Relaxed surfaces of Ca2Sb2O5 (P21/m)

Miller indices refer to the conventional cell with roughly a = 7.8 Å, b = 5.7 Å, c = 7.3 Å, beta = 103.4°. A slab's termination, or an adsorbate's site, needn't be the most stable one. Unless it was free, the lattice is the bulk crystal's, which may come from another functional.

A (100) slab (8 Ca, 20 O and 8 Sb atoms), relaxed in r2SCAN:
36
Lattice="5.7973 0 0 0 7.247 0 0 0 28.5737" pbc="T T F"
O 1.449 4.56 7.669
Sb 1.449 6.456 8.122
Sb 1.449 2.716 8.282
O 0.046 6.466 9.48
O 2.852 6.466 9.48
O 0.04 2.81 9.619
O 2.859 2.81 9.619
Ca 4.348 0.998 10.035
Ca 4.348 4.646 9.967
Ca 1.449 6.448 11.466
Ca 1.449 2.828 11.655
O 2.953 0.957 11.997
O 5.743 0.957 11.997
O 2.955 4.692 11.965
O 5.741 4.692 11.965
Sb 4.348 1.048 13.345
Sb 4.348 4.585 13.309
O 4.348 6.432 14.066
O 1.449 2.817 14.507
Sb 1.449 0.954 15.229
Sb 1.449 4.664 15.264
O 0.054 1.045 16.576
O 2.844 1.045 16.576
O 0.056 4.557 16.609
O 2.843 4.557 16.609
Ca 4.348 6.421 16.919
Ca 4.348 2.801 17.108
Ca 1.449 1.003 18.539
Ca 1.449 4.603 18.606
O 2.939 6.439 18.955
O 5.757 6.439 18.955
O 2.945 2.783 19.094
O 5.751 2.783 19.094
Sb 4.348 6.533 20.292
Sb 4.348 2.793 20.451
O 4.348 4.689 20.904
